Relaxed crystal structures

Sc3Al5O12 (Ia-3d), relaxed in PBE0:
{"group": "Ia-3d", "cell": {"a": 11.659}, "sites": [["Sc", "24c", 0.125, 0, 0.25], ["Al", "16a", 0, 0, 0], ["Al", "24d", 0.375, 0, 0.25], ["O", "96h", 0.027, 0.0546, 0.651]]}
